Relaxed structures from a DFT study of N(CH3)3 adsorbed on Cu(111)

They can include metastable forms and reference structures, such as a clean host or a free molecule. Learned potentials proposed many of the starting structures, and made any amorphous part.

A slab (C3Cu64H9N), relaxed in rev-vdW-DF2 with the first 32 atoms held:
77
Lattice="10.2041 0 0 -5.102 8.837 0 0 0 22.5" pbc="T T F"
Cu 1.276 0.736 6
Cu 3.826 0.736 6
Cu 6.378 0.736 6
Cu 8.929 0.736 6
Cu 0 2.946 6
Cu 2.551 2.946 6
Cu 5.102 2.946 6
Cu 7.653 2.946 6
Cu -1.276 5.155 6
Cu 1.275 5.155 6
Cu 3.826 5.155 6
Cu 6.378 5.155 6
Cu -2.551 7.364 6
Cu 0 7.364 6
Cu 2.551 7.364 6
Cu 5.102 7.364 6
Cu 0 0 8.083
Cu 2.551 0 8.083
Cu 5.102 0 8.083
Cu 7.653 0 8.083
Cu -1.276 2.209 8.083
Cu 1.275 2.209 8.083
Cu 3.826 2.209 8.083
Cu 6.378 2.209 8.083
Cu -2.551 4.418 8.083
Cu 0 4.418 8.083
Cu 2.551 4.418 8.083
Cu 5.102 4.418 8.083
Cu -3.827 6.628 8.083
Cu -1.276 6.628 8.083
Cu 1.276 6.628 8.083
Cu 3.826 6.628 8.083
Cu 5.069 1.494 10.14
Cu 7.619 1.495 10.139
Cu -1.311 3.7 10.139
Cu 1.242 3.703 10.139
Cu 3.795 3.701 10.141
Cu 6.344 3.702 10.142
Cu -2.586 5.91 10.14
Cu -0.034 5.91 10.148
Cu 5.07 5.909 10.141
Cu -1.307 8.119 10.138
Cu 1.242 8.12 10.148
Cu 3.791 8.119 10.139
Cu -0.013 1.481 10.186
Cu 2.495 1.481 10.185
Cu 2.517 5.911 10.15
Cu -3.862 8.145 10.185
Cu 3.808 0.753 12.18
Cu 6.336 0.762 12.212
Cu 8.865 0.752 12.18
Cu -0.046 2.993 12.181
Cu 2.514 2.991 12.179
Cu 5.064 2.97 12.203
Cu 7.61 2.97 12.201
Cu -1.318 5.178 12.212
Cu 1.233 5.183 12.215
Cu 3.787 5.178 12.213
Cu 6.337 5.176 12.203
Cu -2.574 7.372 12.179
Cu -0.037 7.386 12.212
Cu 2.505 7.386 12.215
Cu 5.045 7.373 12.18
Cu 1.236 0.759 12.443
N 1.23 0.763 14.679
H 9.323 0.851 14.821
H 3.324 1.041 14.832
H -0.059 2.437 14.824
H 2.362 2.546 14.823
H 5.527 7.646 14.826
H -2.893 7.728 14.829
C -0.001 1.4 15.186
C 2.396 1.51 15.19
C -3.81 8.216 15.19
H -0.007 1.401 16.294
H 2.396 1.517 16.298
H -3.811 8.213 16.298

A slab (C3Cu64H9N), relaxed in rev-vdW-DF2 with the first 32 atoms held:
77
Lattice="10.2041 0 0 -5.102 8.837 0 0 0 22.5" pbc="T T F"
Cu 1.276 0.736 6
Cu 3.826 0.736 6
Cu 6.378 0.736 6
Cu 8.929 0.736 6
Cu 0 2.946 6
Cu 2.551 2.946 6
Cu 5.102 2.946 6
Cu 7.653 2.946 6
Cu -1.276 5.155 6
Cu 1.275 5.155 6
Cu 3.826 5.155 6
Cu 6.378 5.155 6
Cu -2.551 7.364 6
Cu 0 7.364 6
Cu 2.551 7.364 6
Cu 5.102 7.364 6
Cu 0 0 8.083
Cu 2.551 0 8.083
Cu 5.102 0 8.083
Cu 7.653 0 8.083
Cu -1.276 2.209 8.083
Cu 1.275 2.209 8.083
Cu 3.826 2.209 8.083
Cu 6.378 2.209 8.083
Cu -2.551 4.418 8.083
Cu 0 4.418 8.083
Cu 2.551 4.418 8.083
Cu 5.102 4.418 8.083
Cu -3.827 6.628 8.083
Cu -1.276 6.628 8.083
Cu 1.276 6.628 8.083
Cu 3.826 6.628 8.083
Cu -0.034 1.493 10.141
Cu 2.521 1.491 10.141
Cu 5.068 1.492 10.147
Cu 7.616 1.491 10.139
Cu -1.311 3.7 10.146
Cu 1.243 3.701 10.148
Cu 3.795 3.699 10.141
Cu 6.342 3.7 10.139
Cu -2.584 5.91 10.139
Cu -0.034 5.913 10.146
Cu 2.517 5.91 10.141
Cu -1.309 8.123 10.139
Cu 1.242 8.123 10.139
Cu 5.067 5.935 10.184
Cu -3.882 8.109 10.184
Cu 3.814 8.108 10.185
Cu 1.244 0.778 12.18
Cu 3.788 0.76 12.211
Cu 6.335 0.761 12.209
Cu 8.877 0.779 12.18
Cu -0.042 2.974 12.207
Cu 2.511 2.969 12.212
Cu 5.062 2.967 12.211
Cu 7.611 2.969 12.21
Cu -1.312 5.176 12.205
Cu 1.23 5.177 12.207
Cu 3.775 5.16 12.179
Cu 6.348 5.16 12.181
Cu -2.57 7.388 12.179
Cu -0.041 7.389 12.21
Cu 2.488 7.386 12.181
Cu 5.062 7.387 12.444
N 5.059 7.388 14.682
H 9.117 0.387 14.826
H 0.693 0.531 14.83
H 3.99 5.565 14.823
H 6.406 5.76 14.831
H 2.976 7.036 14.833
H -3.032 7.374 14.824
C 3.92 6.6 15.191
C -3.893 6.795 15.191
C 4.947 8.768 15.191
H 3.92 6.592 16.299
H -3.887 6.797 16.299
H 4.943 8.772 16.299

A slab (C3Cu64H9N), relaxed in rev-vdW-DF2 with the first 32 atoms held:
77
Lattice="10.2041 0 0 -5.102 8.837 0 0 0 22.5" pbc="T T F"
Cu 1.276 0.736 6
Cu 3.826 0.736 6
Cu 6.378 0.736 6
Cu 8.929 0.736 6
Cu 0 2.946 6
Cu 2.551 2.946 6
Cu 5.102 2.946 6
Cu 7.653 2.946 6
Cu -1.276 5.155 6
Cu 1.275 5.155 6
Cu 3.826 5.155 6
Cu 6.378 5.155 6
Cu -2.551 7.364 6
Cu 0 7.364 6
Cu 2.551 7.364 6
Cu 5.102 7.364 6
Cu 0 0 8.083
Cu 2.551 0 8.083
Cu 5.102 0 8.083
Cu 7.653 0 8.083
Cu -1.276 2.209 8.083
Cu 1.275 2.209 8.083
Cu 3.826 2.209 8.083
Cu 6.378 2.209 8.083
Cu -2.551 4.418 8.083
Cu 0 4.418 8.083
Cu 2.551 4.418 8.083
Cu 5.102 4.418 8.083
Cu -3.827 6.628 8.083
Cu -1.276 6.628 8.083
Cu 1.276 6.628 8.083
Cu 3.826 6.628 8.083
Cu -0.031 1.491 10.138
Cu 2.518 1.493 10.148
Cu 5.067 1.491 10.139
Cu 1.242 3.703 10.139
Cu 3.793 3.704 10.139
Cu -2.585 5.912 10.139
Cu -0.031 5.91 10.141
Cu 2.517 5.911 10.142
Cu 5.066 5.909 10.139
Cu -3.861 8.12 10.148
Cu 1.244 8.118 10.141
Cu 3.792 8.119 10.139
Cu 7.618 1.516 10.185
Cu -1.331 3.69 10.185
Cu 6.364 3.69 10.186
Cu -1.31 8.12 10.15
Cu 6.32 0.745 12.179
Cu 8.906 0.744 12.179
Cu 1.239 0.757 12.212
Cu 3.781 0.758 12.214
Cu -0.018 2.962 12.18
Cu 2.51 2.971 12.212
Cu 5.038 2.961 12.18
Cu -1.312 5.2 12.178
Cu 1.238 5.179 12.203
Cu 3.784 5.179 12.201
Cu 6.332 5.202 12.181
Cu -2.593 7.392 12.215
Cu -0.04 7.387 12.213
Cu 2.511 7.385 12.203
Cu 5.06 7.386 12.212
Cu 7.614 2.968 12.443
N 7.611 2.968 14.678
H 6.821 1.009 14.825
H 8.605 1.104 14.825
H 5.499 3.04 14.82
H -0.501 3.263 14.83
H 6.31 4.633 14.824
H -1.475 4.761 14.821
C 7.684 1.585 15.188
C 6.375 3.596 15.186
C -1.433 3.724 15.188
H 7.685 1.581 16.296
H 6.369 3.596 16.294
H -1.433 3.731 16.296
